Relaxed crystal structures

LiSc2Tc (Fm-3m), relaxed in r2SCAN:
{"group": "Fm-3m", "cell": {"a": 6.569}, "sites": [["Li", "4a", 0, 0, 0], ["Sc", "8c", 0.25, 0.25, 0.25], ["Tc", "4b", 0.5, 0.5, 0.5]]}

ScTcBe2 (Fm-3m), relaxed in r2SCAN:
{"group": "Fm-3m", "cell": {"a": 5.891}, "sites": [["Sc", "4a", 0, 0, 0], ["Be", "8c", 0.25, 0.25, 0.25], ["Tc", "4b", 0.5, 0.5, 0.5]]}

ScTcAl2 (Fm-3m), relaxed in r2SCAN:
{"group": "Fm-3m", "cell": {"a": 6.324}, "sites": [["Sc", "4a", 0, 0, 0], ["Al", "8c", 0.25, 0.25, 0.25], ["Tc", "4b", 0.5, 0.5, 0.5]]}

ScTc2Al (Fm-3m), relaxed in r2SCAN:
{"group": "Fm-3m", "cell": {"a": 6.287}, "sites": [["Sc", "4a", 0, 0, 0], ["Tc", "8c", 0.25, 0.25, 0.25], ["Al", "4b", 0.5, 0.5, 0.5]]}

Sc2TcRh (Fm-3m), relaxed in r2SCAN:
{"group": "Fm-3m", "cell": {"a": 6.43}, "sites": [["Rh", "4a", 0, 0, 0], ["Sc", "8c", 0.25, 0.25, 0.25], ["Tc", "4b", 0.5, 0.5, 0.5]]}

Sc2TcSi (Fm-3m), relaxed in r2SCAN:
{"group": "Fm-3m", "cell": {"a": 6.468}, "sites": [["Si", "4a", 0, 0, 0], ["Sc", "8c", 0.25, 0.25, 0.25], ["Tc", "4b", 0.5, 0.5, 0.5]]}

Sc2TcZn (Fm-3m), relaxed in r2SCAN:
{"group": "Fm-3m", "cell": {"a": 6.533}, "sites": [["Zn", "4a", 0, 0, 0], ["Sc", "8c", 0.25, 0.25, 0.25], ["Tc", "4b", 0.5, 0.5, 0.5]]}
